Orthorhombic ScMo2Al2In2 from first principles

This crystal was derived from ScMo2Al4 (I4/mmm; itself a constructed crystal) by replacing 50% of the Al by In in an ordered pattern.

The geometry is from r2SCAN (our DFT code, 500 eV cutoff) under symmetry constraints. Values from the hybrid HSE06 (our DFT code) and PBEsol (our DFT code) follow a separate relaxation.

Computing times, on virtual CPUs of a shared AMD EPYC server
Method | k-points | One run
r2SCAN (our DFT code) | 9×9×9 | 85 s on 1 CPU
PBEsol (our DFT code) | 9×9×9 | 66 s on 1 CPU
SCAN (GPAW) | 9×9×9 | not given
MS0 (VASP) | 9×9×9 | not given
HSE06 (our DFT code) | 7×7×7 | 50 s on 6 CPUs
HISS (our DFT code) | 7×7×7 | 57 s on 6 CPUs
PBEsol+DMFT (w2dynamics) | 8×8×8 | not given
One run is the wall time to compute the 7-atom cell from scratch, at fixed geometry with those k-points, plus any analysis of its bands, orbitals and charges, which differs between methods. DMFT's k-points and times are for primitive cells, which can have fewer atoms, and one run covers its bands and all the iterations of its loop.

HSE06 tends to make a metal's bands too wide and its moments too large, so a GGA is often nearer to measurement. The density of states is a broadened average over interpolated bands, and can be 20% or more from the value at the Fermi level itself.

The crystal is orthorhombic (Imm2). Its primitive cell in POSCAR format:
ScMo2Al2In2
1.0
-3.4146 3.4396 2.7244
3.4146 -3.4396 2.7244
3.4146 3.4396 -2.7244
Al In Sc Mo
2 2 1 2
Direct
0.306 0.298 0.604
0.694 0.298 0.992
0.7033 0.6979 0.4012
0.2967 0.6979 0.9947
0 0.0065 0.0065
0.7491 0.25 0.5009
0.2509 0.7518 0.5009

Property | Method and value
Formation energy (eV/atom) | r2SCAN gives −0.162, HSE06 gives −0.145, PBEsol gives −0.127
Volume per atom (Å³) | r2SCAN gives 18.28, HSE06 gives 18.16, PBEsol gives 17.97
Bulk modulus (GPa) | r2SCAN gives 132, HSE06 gives 135, PBEsol gives 133
Density of states within 0.4 eV of E_F (states/eV per atom) | r2SCAN gives 0.50, HSE06 gives 0.39, PBEsol gives 0.54
Shear modulus (GPa) | r2SCAN gives 73, HSE06 gives 74, PBEsol gives 72
Debye temperature from elasticity (K) | r2SCAN gives 413, HSE06 gives 416, PBEsol gives 409

It has no band gap in r2SCAN, and the states at the Fermi level are mainly Mo d. It has none in HSE06 or HISS either. Dynamical mean-field theory (PBEsol+DMFT in w2dynamics; U = 3.2 eV and J = 0.53 eV on Mo d) describes the paramagnet at 600 K. Such results depend on U and J. The paramagnet is a Fermi liquid. It has a mass enhancement of 1.1 and no large unscreened d moment.

At 0 K, PBEsol finds no imaginary vibration at the zone centre. Its r2SCAN energy of mixing from ScMo2Al4 and ScMo2In4 in the I4/mmm structure is +42 meV/atom.